Relaxed surfaces of LuY2Na3P6S18 (P1)

Miller indices refer to the conventional cell with roughly a = 11.1 Å, b = 11.1 Å, c = 7.5 Å, alpha = 104.3°, beta = 104.3°, gamma = 120.0°. A slab's termination, or an adsorbate's site, needn't be the most stable one. Unless it was free, the lattice is the bulk crystal's, which may come from another functional.

A (001) slab (2 Lu, 6 Na, 12 P, 36 S and 4 Y atoms), relaxed in r2SCAN+rVV10 with the first 24 atoms held:
60
Lattice="11.0907 0 0 -5.5455 9.6045 0 0 0 25.1775" pbc="T T F"
P 3.673 0.001 10.45
P 9.253 3.18 10.448
P 3.71 6.422 10.448
S 1.897 0.81 11.018
S 5.26 1.125 11.028
S 9.435 1.238 11.017
S 7.488 3.998 11.025
S -0.251 4.304 11.03
S 3.887 4.485 11.026
S 1.942 7.23 11.031
S 5.3 7.552 11.017
S -1.687 7.669 11.031
S 3.486 2.206 14.149
S 1.851 5.147 14.148
S 5.708 5.431 14.146
S -3.656 8.319 14.15
S 3.534 8.628 14.148
S 0.169 8.679 14.148
S 7.452 1.977 14.175
S 0.104 2.263 14.177
S -2.012 5.363 14.175
P 7.412 0.023 14.729
P 1.817 3.203 14.73
P 7.407 6.375 14.729
S 3.723 1.944 7.642
S 7.546 2.25 7.641
S -1.777 5.111 7.639
S 5.368 5.408 7.64
S 2.007 5.507 7.639
S -0.23 8.587 7.641
S -0.177 2.133 7.674
S 3.784 8.383 7.675
S -3.609 8.691 7.675
P 3.663 0.003 8.231
P 9.257 3.17 8.23
P 3.716 6.43 8.229
Lu 11.089 0 9.299
Y 5.546 3.202 9.257
Y 0.001 6.401 9.279
Na 1.849 3.201 9.441
Na -3.695 6.403 9.439
Na 1.845 9.603 9.443
Y 3.698 6.402 15.749
Lu 9.241 3.201 15.778
Y -1.848 9.603 15.773
Na 5.543 3.202 15.973
Na 0.003 6.402 15.975
Na 5.545 9.601 15.975
P 7.409 0.021 16.945
P 1.822 3.201 16.946
P 7.406 6.379 16.946
S 5.639 0.824 17.533
S 8.994 1.158 17.513
S 2.012 1.268 17.533
S 0.044 4.006 17.514
S 3.406 4.328 17.53
S 7.597 4.436 17.513
S 5.639 7.187 17.531
S -2.105 7.509 17.534
S 2.047 7.691 17.53

A (001) slab (3 Lu, 9 Na, 18 P, 54 S and 6 Y atoms), relaxed in r2SCAN+rVV10 with the first 30 atoms held:
90
Lattice="11.0907 0 0 -5.5455 9.6045 0 0 0 31.6738" pbc="T T F"
S 3.486 2.206 14.149
S 1.851 5.147 14.148
S 5.708 5.431 14.146
S -3.656 8.319 14.15
S 3.534 8.628 14.148
S 0.169 8.679 14.148
S 7.452 1.977 14.175
S 0.104 2.263 14.177
S -2.012 5.363 14.175
P 7.412 0.023 14.729
P 1.817 3.203 14.73
P 7.407 6.375 14.729
Y 3.698 6.403 15.747
Lu 9.24 3.202 15.782
Y -1.848 9.602 15.77
Na -0.002 0.002 15.962
Na 5.542 3.201 15.968
Na 0.003 6.401 15.966
P 7.407 0.018 16.944
P 1.824 3.202 16.946
P 7.405 6.381 16.945
S 5.639 0.827 17.527
S 8.997 1.149 17.513
S 2.01 1.266 17.527
S 0.049 4.011 17.514
S 3.411 4.326 17.524
S 7.586 4.439 17.513
S 5.64 7.199 17.521
S -2.1 7.505 17.527
S 2.039 7.686 17.523
S 3.766 1.943 7.608
S -0.201 2.096 7.642
S 7.525 2.292 7.607
S -1.731 5.11 7.607
S 5.345 5.374 7.607
S 1.987 5.551 7.607
S 3.83 8.383 7.642
S -0.255 8.55 7.609
S -3.63 8.732 7.644
P 3.662 0.004 8.199
P 9.257 3.171 8.197
P 3.717 6.432 8.197
Lu -0.001 0.001 9.316
Na 7.391 0 9.325
Na 1.848 3.203 9.325
Y 5.546 3.204 9.272
Na -3.693 6.404 9.325
Y 0.001 6.403 9.298
P 3.672 0.003 10.417
P 9.253 3.18 10.415
P 3.711 6.424 10.415
S 1.917 0.857 10.99
S 5.289 1.086 10.996
S 9.386 1.233 10.988
S 7.509 4.042 10.994
S -0.224 4.265 11.001
S 3.837 4.483 10.995
S 1.964 7.278 11.001
S 5.329 7.514 10.989
S -1.736 7.667 11.002
S 0.058 1.917 20.672
S 7.224 2.213 20.668
S 3.858 2.293 20.671
S 5.622 5.181 20.694
S 1.627 5.392 20.668
S -1.754 5.476 20.697
S 0.016 8.347 20.666
S -3.868 8.55 20.696
S 3.851 8.648 20.664
P 5.565 3.227 21.254
P -0.033 6.404 21.253
P 5.559 9.576 21.254
Y 1.849 3.201 22.31
Lu -3.697 6.403 22.313
Y 1.848 9.603 22.282
Na 3.7 0.001 22.469
Na 9.242 3.198 22.471
Na 3.694 6.403 22.464
P 5.561 3.224 23.47
P -0.027 6.403 23.469
P 5.557 9.58 23.47
S 7.154 4.35 24.037
S -1.799 7.222 24.036
S 5.733 7.636 24.036
S 9.34 0.795 24.052
S 1.6 1.094 24.057
S 5.732 1.288 24.052
S 3.797 4.04 24.057
S 0.149 4.469 24.057
S 1.565 7.519 24.051
